Relaxed structures from a DFT study of CH2 adsorbed on Si0.5Ge0.5(100)-(2×1), with one H on each dimer atom

They can include metastable forms and reference structures, such as a clean host or a free molecule. Learned potentials proposed many of the starting structures, and made any amorphous part.

A slab (CGe28H26Si28), relaxed in r2SCAN+rVV10 with the first 32 atoms held:
83
Lattice="11.0667 0 0 0 11.0667 0 0 0 28" pbc="T T F"
H 3.598 0.842 5.015
H 9.121 0.841 5.006
H 4.704 1.916 5.021
H 10.257 1.954 5.036
H 0.807 3.582 5.037
H 6.372 3.599 5.017
H 1.93 4.685 5.029
H 7.483 4.721 5.046
H 9.133 6.326 5.044
H 3.584 6.371 5
H 4.724 7.489 5.036
H 10.237 7.505 5.044
H 0.831 9.102 5.049
H 6.342 9.119 5.042
H 1.928 10.234 5.017
H 7.467 10.225 5.018
Ge 2.767 0 5.959
Ge 8.3 0 5.959
Si 0 2.767 5.959
Ge 5.533 2.767 5.959
Ge 2.767 5.533 5.959
Si 8.3 5.533 5.959
Si 0 8.3 5.959
Si 5.533 8.3 5.959
Si 1.383 1.383 7.343
Ge 6.917 1.383 7.343
Si 4.15 4.15 7.343
Ge 9.683 4.15 7.343
Si 1.383 6.917 7.343
Si 6.917 6.917 7.343
Ge 4.15 9.683 7.343
Ge 9.683 9.683 7.343
Si 2.724 2.807 8.674
Si 0.05 5.512 8.703
Ge 5.534 5.534 8.721
Ge 2.754 8.278 8.742
Si 8.258 8.303 8.688
Si 5.55 11.046 8.715
Ge 11.064 0.045 8.76
Ge 8.333 2.74 8.787
Ge 4.117 1.383 9.984
Ge 9.664 6.9 9.985
Si 1.367 4.127 10.135
Si 6.935 4.164 10.06
Si 1.395 9.7 10.056
Si 9.715 1.398 10.229
Ge 4.164 6.92 10.221
Ge 6.906 9.666 10.17
Ge 5.535 2.775 11.362
Si 8.281 5.544 11.358
Ge 11.05 8.324 11.361
Si 2.768 11.056 11.355
Si 0.034 2.765 11.58
Ge 2.727 5.495 11.613
Si 5.538 8.306 11.642
Ge 8.341 11.058 11.636
Si 1.456 1.287 12.82
Si 6.993 6.841 12.846
Si 4.08 9.775 12.837
Ge 6.828 1.438 12.93
Ge 4.226 4.079 12.942
Ge 9.64 4.248 12.853
Ge 1.275 6.979 12.925
Si 9.779 9.605 12.913
Si 4.994 0.458 14.109
Ge 3.258 2.179 14.14
Si 6.066 5.077 14.11
Ge 8.809 7.772 14.12
Ge 2.262 8.871 14.117
Si 0.509 10.589 14.069
Ge 7.779 3.326 14.152
Si 10.538 6.038 14.169
H 5.343 0.048 15.501
H 5.722 5.485 15.504
H 8.379 8.15 15.548
H 0.168 11.001 15.464
H 2.832 2.521 15.578
H 8.177 2.98 15.599
H 2.662 8.538 15.565
H 0.689 4.755 15.908
C 10.983 5.527 15.924
H 10.11 5.129 16.444
H 0.296 6.381 16.489

A slab (CGe28H26Si28), relaxed in r2SCAN+rVV10 with the first 32 atoms held:
83
Lattice="11.0667 0 0 0 11.0667 0 0 0 28" pbc="T T F"
H 3.598 0.842 5.015
H 9.121 0.841 5.006
H 4.704 1.916 5.021
H 10.257 1.954 5.036
H 0.807 3.582 5.037
H 6.372 3.599 5.017
H 1.93 4.685 5.029
H 7.483 4.721 5.046
H 9.133 6.326 5.044
H 3.584 6.371 5
H 4.724 7.489 5.036
H 10.237 7.505 5.044
H 0.831 9.102 5.049
H 6.342 9.119 5.042
H 1.928 10.234 5.017
H 7.467 10.225 5.018
Ge 2.767 0 5.959
Ge 8.3 0 5.959
Si 0 2.767 5.959
Ge 5.533 2.767 5.959
Ge 2.767 5.533 5.959
Si 8.3 5.533 5.959
Si 0 8.3 5.959
Si 5.533 8.3 5.959
Si 1.383 1.383 7.343
Ge 6.917 1.383 7.343
Si 4.15 4.15 7.343
Ge 9.683 4.15 7.343
Si 1.383 6.917 7.343
Si 6.917 6.917 7.343
Ge 4.15 9.683 7.343
Ge 9.683 9.683 7.343
Si 2.724 2.807 8.674
Si 0.05 5.512 8.703
Ge 5.534 5.534 8.721
Ge 2.754 8.278 8.742
Si 8.258 8.303 8.688
Si 5.549 11.047 8.714
Ge 11.064 0.045 8.76
Ge 8.332 2.74 8.787
Ge 4.117 1.384 9.984
Ge 9.664 6.9 9.985
Si 1.367 4.127 10.135
Si 6.935 4.164 10.059
Si 1.394 9.7 10.056
Si 9.715 1.398 10.229
Ge 4.163 6.92 10.221
Ge 6.905 9.667 10.17
Ge 5.535 2.776 11.362
Si 8.28 5.545 11.358
Ge 11.05 8.324 11.362
Si 2.767 11.057 11.355
Si 0.033 2.766 11.58
Ge 2.727 5.496 11.613
Si 5.537 8.306 11.642
Ge 8.341 11.059 11.636
Si 1.456 1.287 12.82
Si 6.991 6.841 12.845
Si 4.079 9.775 12.837
Ge 6.827 1.438 12.93
Ge 4.225 4.079 12.942
Ge 9.639 4.249 12.853
Ge 1.274 6.979 12.926
Si 9.778 9.605 12.912
Si 4.993 0.458 14.109
Ge 3.257 2.18 14.14
Si 6.065 5.077 14.109
Ge 8.808 7.774 14.119
Ge 2.261 8.871 14.117
Si 0.508 10.589 14.069
Ge 7.778 3.326 14.152
Si 10.535 6.039 14.169
H 5.342 0.048 15.501
H 5.721 5.485 15.504
H 8.377 8.15 15.547
H 0.167 11.001 15.463
H 2.831 2.522 15.578
H 8.176 2.982 15.599
H 2.661 8.538 15.565
H 0.67 4.75 15.916
C 10.973 5.53 15.926
H 10.094 5.143 16.445
H 0.292 6.383 16.489

A slab (Ge28H24Si28), relaxed in r2SCAN+rVV10 with the first 32 atoms held:
80
Lattice="11.0667 0 0 0 11.0667 0 0 0 28" pbc="T T F"
H 3.598 0.842 5.015
H 9.121 0.841 5.006
H 4.704 1.916 5.021
H 10.257 1.954 5.036
H 0.807 3.582 5.037
H 6.372 3.599 5.017
H 1.93 4.685 5.029
H 7.483 4.721 5.046
H 9.133 6.326 5.044
H 3.584 6.371 5
H 4.724 7.489 5.036
H 10.237 7.505 5.044
H 0.831 9.102 5.049
H 6.342 9.119 5.042
H 1.928 10.234 5.017
H 7.467 10.225 5.018
Ge 2.767 0 5.959
Ge 8.3 0 5.959
Si 0 2.767 5.959
Ge 5.533 2.767 5.959
Ge 2.767 5.533 5.959
Si 8.3 5.533 5.959
Si 0 8.3 5.959
Si 5.533 8.3 5.959
Si 1.383 1.383 7.343
Ge 6.917 1.383 7.343
Si 4.15 4.15 7.343
Ge 9.683 4.15 7.343
Si 1.383 6.917 7.343
Si 6.917 6.917 7.343
Ge 4.15 9.683 7.343
Ge 9.683 9.683 7.343
Si 5.516 0.019 8.713
Si 2.76 2.762 8.682
Si 0.012 5.543 8.705
Ge 5.527 5.54 8.719
Ge 2.759 8.273 8.74
Si 8.305 8.263 8.691
Ge 11.059 0.051 8.758
Ge 8.333 2.741 8.787
Si 1.344 4.104 10.007
Si 1.401 9.709 10.044
Ge 6.925 9.683 10.024
Ge 4.135 1.387 10.13
Si 6.935 4.173 10.053
Ge 9.666 6.891 10.131
Si 9.712 1.397 10.229
Ge 4.158 6.916 10.225
Si 0.052 2.818 11.504
Ge 5.611 2.845 11.479
Ge 2.65 5.414 11.489
Si 8.215 5.481 11.473
Ge 0.072 8.373 11.458
Si 5.614 8.383 11.507
Si 2.728 10.982 11.455
Ge 8.273 11.032 11.544
Si 1.433 1.367 12.804
Si 6.909 6.918 12.844
Si 4.173 9.703 12.846
Ge 9.616 4.129 12.909
Ge 4.154 4.152 12.941
Ge 1.358 6.902 12.934
Si 9.693 9.632 12.886
Ge 6.939 1.448 12.989
Si 10.899 0.191 14.068
Si 5.031 0.457 14.092
Ge 3.273 2.192 14.139
Si 10.528 6.016 14.115
Si 5.074 6.067 14.09
Ge 3.319 7.823 14.109
Ge 8.788 7.769 14.117
H 9.817 1.286 14.446
Ge 8.476 2.63 14.586
H 0.316 10.845 15.418
H 5.33 0.077 15.505
H 10.839 5.675 15.536
H 5.437 5.752 15.504
H 2.846 2.497 15.585
H 8.407 8.145 15.557
H 2.999 8.189 15.568
